Relaxed structures from a DFT study of these cases:
- a 2-atom Pd cluster on hydroxylated α-Al2O3(0001), with 15.3 bridging OH per nm²
- a single Pd adatom on hydroxylated α-Al2O3(0001), with 15.3 bridging OH per nm²
- a 3-atom Pd cluster on hydroxylated α-Al2O3(0001), with 15.3 bridging OH per nm²
- a 4-atom Pd cluster on hydroxylated α-Al2O3(0001), with 15.3 bridging OH per nm²
- a 5-atom Pd cluster on hydroxylated α-Al2O3(0001), with 15.3 bridging OH per nm²
- a 6-atom Pd cluster on hydroxylated α-Al2O3(0001), with 15.3 bridging OH per nm²

They can include metastable forms and reference structures, such as a clean host or a free molecule. Learned potentials proposed many of the starting structures, and made any amorphous part.

A slab (Al49H21O84Pd6, net moment 2 μB), relaxed in rev-vdW-DF2 with the first 35 atoms held:
160
Lattice="12.5758 0 0 -6.2879 10.891 0 0 0 26" pbc="T T F"
Al 0.001 0 2
Al 8.085 1.556 2
Al 3.594 3.112 2
Al -0.897 4.668 2
Al 7.187 6.224 2
Al 2.696 7.78 2
Al -1.796 9.336 2
O 11.002 0.59 2.137
O 1.299 1.069 2.137
O 3.871 1.453 2.137
O 6.511 2.146 2.137
O 9.383 2.625 2.137
O -0.621 3.009 2.137
O 2.019 3.702 2.137
O 4.892 4.181 2.137
O 7.464 4.565 2.137
O -2.472 5.258 2.137
O 0.401 5.737 2.137
O 2.972 6.121 2.137
O 5.612 6.814 2.137
O -4.091 7.293 2.137
O -1.519 7.677 2.137
O 1.121 8.369 2.137
O 3.994 8.848 2.137
O 6.565 9.233 2.137
O -3.37 9.925 2.137
O -0.498 10.404 2.137
O 2.074 10.788 2.137
Al 5.39 1.038 3.002
Al 0.899 2.594 3.002
Al 8.984 4.149 3.002
Al 4.492 5.705 3.002
Al 0.001 7.261 3.002
Al -4.49 8.817 3.002
Al 3.594 10.373 3.002
Al 2.696 0.519 3.299
Al 10.777 2.074 3.299
Al 6.292 3.631 3.303
Al 1.8 5.189 3.299
Al -2.697 6.742 3.301
Al 5.39 8.296 3.302
Al 0.9 9.855 3.302
O 4.275 0.065 4.297
O 6.79 0.555 4.3
O 9.597 0.934 4.3
O -0.216 1.625 4.292
O 2.3 2.115 4.298
O 5.111 2.489 4.297
O 7.868 3.177 4.3
O 10.382 3.67 4.298
O 0.62 4.05 4.298
O 3.378 4.733 4.296
O 5.892 5.222 4.3
O 8.702 5.602 4.304
O -1.115 6.292 4.3
O 1.399 6.78 4.302
O 4.209 7.156 4.3
O 6.968 7.844 4.3
O -3.093 8.336 4.3
O -0.283 8.714 4.302
O 2.475 9.4 4.3
O 4.99 9.89 4.295
O -4.776 10.268 4.298
Al 12.569 0.001 5.168
Al 8.085 1.557 5.194
Al 3.604 3.115 5.175
Al -0.899 4.668 5.167
Al 7.185 6.22 5.197
Al 2.699 7.779 5.186
Al -1.797 9.336 5.175
Al 5.402 1.037 5.638
Al 0.905 2.596 5.627
Al 8.977 4.151 5.647
Al 4.501 5.699 5.641
Al 0 7.265 5.638
Al -4.503 8.813 5.637
Al 3.587 10.373 5.643
O 8.365 0.112 6.515
O 11.192 0.493 6.491
O 1.111 0.953 6.484
O 3.867 1.665 6.489
O 6.702 2.028 6.507
O 9.195 2.52 6.507
O -0.617 3.237 6.484
O 2.213 3.598 6.503
O 4.705 4.07 6.511
O 7.467 4.776 6.515
O -2.275 5.158 6.51
O 0.218 5.635 6.516
O 2.974 6.328 6.502
O 5.799 6.696 6.509
O 8.284 7.19 6.506
O -1.526 7.892 6.508
O 1.301 8.253 6.514
O 3.797 8.742 6.506
O 6.552 9.443 6.509
O -3.183 9.824 6.5
O -0.685 10.303 6.517
Al 2.693 0.527 7.397
Al 10.774 2.104 7.418
Al 1.817 5.182 7.427
Al -2.718 6.755 7.425
Al 5.37 8.267 7.448
Al 6.304 3.602 7.458
Al 0.911 9.839 7.467
Al 8.104 1.53 7.812
Al 3.595 3.109 7.77
Al -0.886 4.681 7.752
Al 7.192 6.212 7.819
Al 2.677 7.766 7.793
Al -1.789 9.367 7.766
Al 6.27 10.883 7.753
H 0.456 2.195 8.532
O 9.692 1.101 8.611
O -0.335 1.6 8.61
O 2.399 1.994 8.585
O 0.653 4.193 8.617
O 6.794 7.795 8.643
O -2.967 8.26 8.605
O 2.341 9.316 8.636
H -4.609 9.433 8.617
H 4.171 10.108 8.637
O -4.744 10.415 8.647
O 4.141 0.044 8.666
O 7.048 0.37 8.713
H 5.077 1.708 8.694
O 5.105 2.685 8.68
O 7.72 3.079 8.657
O -2.029 3.603 8.658
O 3.296 4.686 8.661
H 8.913 4.857 8.746
O 6.14 5.033 8.701
O 8.766 5.828 8.676
O -1.21 6.257 8.695
H 4.215 6.392 8.69
O 1.63 6.584 8.705
O 4.214 7.366 8.672
O -0.29 8.949 8.702
O 5.109 9.784 8.668
H -0.349 7.979 8.775
H 0.685 6.691 8.903
H 5.237 5.088 9.046
H 6.166 0.446 9.102
H 2.365 1.741 9.541
H 7.311 3.069 9.536
H -1.694 6.076 9.521
H 2.004 9.333 9.545
H -2.582 10.811 9.541
H 9.857 1.28 9.56
H -1.751 3.284 9.55
H 0.71 4.35 9.574
H 2.931 4.641 9.559
H 6.446 7.771 9.551
H -2.977 8.056 9.551
Pd 1.601 0.001 10.815
Pd -0.543 1.694 10.826
Pd 5.382 10.025 10.903
Pd 0.132 3.025 12.926
Pd 11.62 0.524 13.077
Pd 1.571 0.868 13.159

A slab (Al49H21O84Pd6, net moment 2 μB), relaxed in PBEsol with the first 35 atoms held:
160
Lattice="12.5758 0 0 -6.2879 10.891 0 0 0 26" pbc="T T F"
Al 0.001 0 2
Al 8.085 1.556 2
Al 3.594 3.112 2
Al -0.897 4.668 2
Al 7.187 6.224 2
Al 2.696 7.78 2
Al -1.796 9.336 2
O 11.002 0.59 2.137
O 1.299 1.069 2.137
O 3.871 1.453 2.137
O 6.511 2.146 2.137
O 9.383 2.625 2.137
O -0.621 3.009 2.137
O 2.019 3.702 2.137
O 4.892 4.181 2.137
O 7.464 4.565 2.137
O -2.472 5.258 2.137
O 0.401 5.737 2.137
O 2.972 6.121 2.137
O 5.612 6.814 2.137
O -4.091 7.293 2.137
O -1.519 7.677 2.137
O 1.121 8.369 2.137
O 3.994 8.848 2.137
O 6.565 9.233 2.137
O -3.37 9.925 2.137
O -0.498 10.404 2.137
O 2.074 10.788 2.137
Al 5.39 1.038 3.002
Al 0.899 2.594 3.002
Al 8.984 4.149 3.002
Al 4.492 5.705 3.002
Al 0.001 7.261 3.002
Al -4.49 8.817 3.002
Al 3.594 10.373 3.002
Al 2.694 0.518 3.294
Al 10.78 2.075 3.294
Al 6.29 3.631 3.293
Al 1.796 5.186 3.291
Al -2.695 6.743 3.293
Al 5.392 8.299 3.292
Al 0.898 9.855 3.291
O 4.272 0.069 4.29
O 6.787 0.557 4.29
O 9.599 0.932 4.291
O -0.217 1.622 4.292
O 2.295 2.114 4.291
O 5.109 2.49 4.29
O 7.867 3.178 4.291
O 10.38 3.667 4.288
O 0.618 4.043 4.29
O 3.376 4.732 4.288
O 5.888 5.223 4.29
O 8.701 5.599 4.288
O -1.118 6.292 4.285
O 1.396 6.782 4.283
O 4.211 7.156 4.285
O 6.968 7.846 4.29
O -3.097 8.337 4.287
O -0.284 8.714 4.287
O 2.48 9.405 4.284
O 4.99 9.892 4.289
O -4.774 10.268 4.29
Al 2.696 7.78 5.146
Al 8.085 1.556 5.169
Al 3.594 3.111 5.161
Al -0.9 4.668 5.164
Al 7.189 6.222 5.166
Al -1.802 9.333 5.166
Al -6.287 10.889 5.17
Al 5.385 1.04 5.622
Al 0.893 2.592 5.628
Al 8.978 4.147 5.627
Al 4.494 5.705 5.62
Al -0.006 7.269 5.62
Al -4.498 8.816 5.628
Al 3.593 10.373 5.622
O 8.361 0.113 6.491
O 11.185 0.477 6.488
O 1.112 0.964 6.49
O 3.864 1.677 6.481
O 6.695 2.033 6.487
O 9.196 2.514 6.489
O -0.623 3.232 6.486
O 2.206 3.594 6.501
O 4.699 4.077 6.497
O 7.459 4.788 6.483
O -2.292 5.142 6.488
O 0.2 5.628 6.462
O 2.962 6.329 6.458
O 5.797 6.702 6.483
O 8.299 7.185 6.484
O -1.526 7.901 6.477
O 1.317 8.28 6.465
O 3.805 8.739 6.484
O 6.559 9.457 6.487
O -3.19 9.81 6.49
O -0.695 10.298 6.479
Al 2.692 0.511 7.415
Al 10.782 2.071 7.417
Al 6.295 3.629 7.419
Al 1.766 5.191 7.387
Al -2.694 6.739 7.411
Al 5.395 8.291 7.429
Al 0.876 9.863 7.39
Al 3.578 3.111 7.743
Al 2.684 7.777 7.71
Al 12.55 0.016 7.76
Al 8.064 1.577 7.76
Al -0.925 4.682 7.755
Al 7.166 6.247 7.752
Al -1.822 9.352 7.761
O 1.502 6.681 8.533
O 6.917 0.438 8.619
O 9.607 1.074 8.599
O 5.118 2.64 8.601
O 10.526 3.546 8.649
O 0.631 4.216 8.604
O 6.022 5.113 8.632
H 3.982 5.315 8.623
O 8.709 5.75 8.598
H -0.533 6.834 8.625
O 4.211 7.286 8.562
O -0.256 8.868 8.569
O 5.107 9.776 8.63
H 3.102 9.967 8.64
O -4.768 10.419 8.601
H 4.842 0.609 8.669
O -0.421 1.546 8.664
O 2.444 2.004 8.656
H 0.343 2.17 8.692
O 7.664 3.104 8.663
H 8.425 3.733 8.685
O 3.22 4.673 8.688
O -1.309 6.221 8.652
O 6.768 7.773 8.658
O -2.943 8.213 8.651
H 7.528 8.403 8.679
O 2.326 9.341 8.677
O -2.22 10.887 8.656
H 7.219 0.154 9.5
H 9.775 1.34 9.514
H 2.88 1.677 9.462
H 5.28 2.914 9.515
H -1.615 3.241 9.463
H 0.801 4.56 9.513
H 6.402 4.835 9.481
H 8.87 6.037 9.507
H 1.74 6.496 9.488
H 4.243 7.425 9.536
H -2.508 7.9 9.462
H -0.011 8.95 9.513
H 5.439 9.462 9.487
H -4.604 10.687 9.515
Pd 2.059 8.859 10.75
Pd 2.726 4.933 10.777
Pd 0.885 6.67 11.485
Pd 3.632 7.101 11.788
Pd 2.295 5.485 13.278
Pd 1.85 8.235 13.262

A slab (Al49H21O84Pd6, net moment 2 μB), relaxed in rev-vdW-DF2 with the first 35 atoms held:
160
Lattice="12.5758 0 0 -6.2879 10.891 0 0 0 26" pbc="T T F"
Al 0.001 0 2
Al 8.085 1.556 2
Al 3.594 3.112 2
Al -0.897 4.668 2
Al 7.187 6.224 2
Al 2.696 7.78 2
Al -1.796 9.336 2
O 11.002 0.59 2.137
O 1.299 1.069 2.137
O 3.871 1.453 2.137
O 6.511 2.146 2.137
O 9.383 2.625 2.137
O -0.621 3.009 2.137
O 2.019 3.702 2.137
O 4.892 4.181 2.137
O 7.464 4.565 2.137
O -2.472 5.258 2.137
O 0.401 5.737 2.137
O 2.972 6.121 2.137
O 5.612 6.814 2.137
O -4.091 7.293 2.137
O -1.519 7.677 2.137
O 1.121 8.369 2.137
O 3.994 8.848 2.137
O 6.565 9.233 2.137
O -3.37 9.925 2.137
O -0.498 10.404 2.137
O 2.074 10.788 2.137
Al 5.39 1.038 3.002
Al 0.899 2.594 3.002
Al 8.984 4.149 3.002
Al 4.492 5.705 3.002
Al 0.001 7.261 3.002
Al -4.49 8.817 3.002
Al 3.594 10.373 3.002
Al 2.695 0.518 3.302
Al 10.78 2.075 3.303
Al 6.29 3.631 3.301
Al 1.796 5.186 3.299
Al -2.695 6.743 3.301
Al 5.392 8.299 3.3
Al 0.898 9.855 3.299
O 4.272 0.068 4.301
O 6.79 0.557 4.3
O 9.599 0.933 4.302
O -0.217 1.621 4.302
O 2.297 2.114 4.301
O 5.109 2.491 4.301
O 7.867 3.177 4.301
O 10.382 3.667 4.299
O 0.618 4.044 4.3
O 3.376 4.731 4.298
O 5.89 5.223 4.299
O 8.701 5.601 4.298
O -1.118 6.291 4.296
O 1.398 6.782 4.293
O 4.211 7.157 4.294
O 6.969 7.845 4.3
O -3.094 8.337 4.297
O -0.283 8.715 4.298
O 2.478 9.404 4.295
O 4.993 9.892 4.299
O -4.774 10.27 4.3
Al 8.086 1.556 5.184
Al 3.594 3.111 5.175
Al -0.899 4.668 5.179
Al 7.19 6.222 5.182
Al 2.697 7.78 5.162
Al -1.8 9.334 5.181
Al -6.286 10.889 5.185
Al 5.387 1.04 5.639
Al 0.894 2.592 5.644
Al 8.98 4.147 5.644
Al 4.496 5.704 5.636
Al -0.005 7.268 5.637
Al -4.496 8.816 5.645
Al 3.594 10.374 5.639
O 8.361 0.111 6.513
O 11.186 0.479 6.509
O 1.116 0.964 6.511
O 3.865 1.674 6.503
O 6.696 2.034 6.508
O 9.2 2.515 6.51
O -0.622 3.23 6.507
O 2.206 3.594 6.519
O 4.704 4.076 6.515
O 7.461 4.785 6.505
O -2.291 5.144 6.509
O 0.205 5.629 6.484
O 2.964 6.328 6.48
O 5.799 6.703 6.501
O 8.303 7.186 6.507
O -1.523 7.9 6.502
O 1.314 8.277 6.492
O 3.808 8.74 6.503
O 6.561 9.454 6.508
O -3.189 9.812 6.511
O -0.69 10.299 6.502
Al 2.693 0.512 7.444
Al 10.785 2.071 7.445
Al 6.298 3.628 7.446
Al 1.772 5.191 7.413
Al -2.691 6.739 7.441
Al 0.881 9.861 7.421
Al 5.397 8.291 7.452
Al 2.687 7.778 7.738
Al 12.552 0.016 7.787
Al 8.067 1.576 7.786
Al 3.581 3.111 7.767
Al -0.922 4.683 7.78
Al 7.168 6.245 7.779
Al -1.82 9.353 7.786
O 9.609 1.077 8.63
O 5.119 2.64 8.63
O 0.634 4.215 8.63
H 3.989 5.306 8.646
O 8.71 5.751 8.629
O 1.513 6.68 8.575
O 4.217 7.289 8.586
O -0.258 8.872 8.609
O -4.766 10.421 8.632
O 6.922 0.441 8.652
H 4.838 0.61 8.713
O -0.418 1.544 8.695
O 2.44 2.012 8.681
H 0.343 2.166 8.735
O 7.666 3.101 8.695
O 10.523 3.553 8.675
H 8.425 3.727 8.729
O 3.225 4.672 8.709
O 6.018 5.117 8.657
O -1.306 6.217 8.684
H -0.536 6.832 8.679
O 6.766 7.766 8.695
O -2.948 8.221 8.678
H 7.524 8.392 8.73
O 2.328 9.333 8.71
O 5.109 9.779 8.658
H 3.1 9.958 8.671
O -2.217 10.884 8.688
H 7.211 0.186 9.545
H 2.83 1.716 9.519
H -1.662 3.276 9.519
H 0.791 4.528 9.546
H 6.349 4.869 9.535
H 8.871 6.008 9.548
H 1.749 6.497 9.522
H -2.555 7.936 9.519
H 5.415 9.491 9.534
H 9.777 1.316 9.553
H 5.283 2.886 9.552
H 4.284 7.423 9.555
H -0.053 8.997 9.554
H -4.603 10.664 9.554
Pd 2.136 8.861 10.84
Pd 2.813 4.899 10.856
Pd 0.979 6.647 11.643
Pd 3.779 7.087 11.857
Pd 2.47 5.445 13.399
Pd 2.019 8.247 13.39
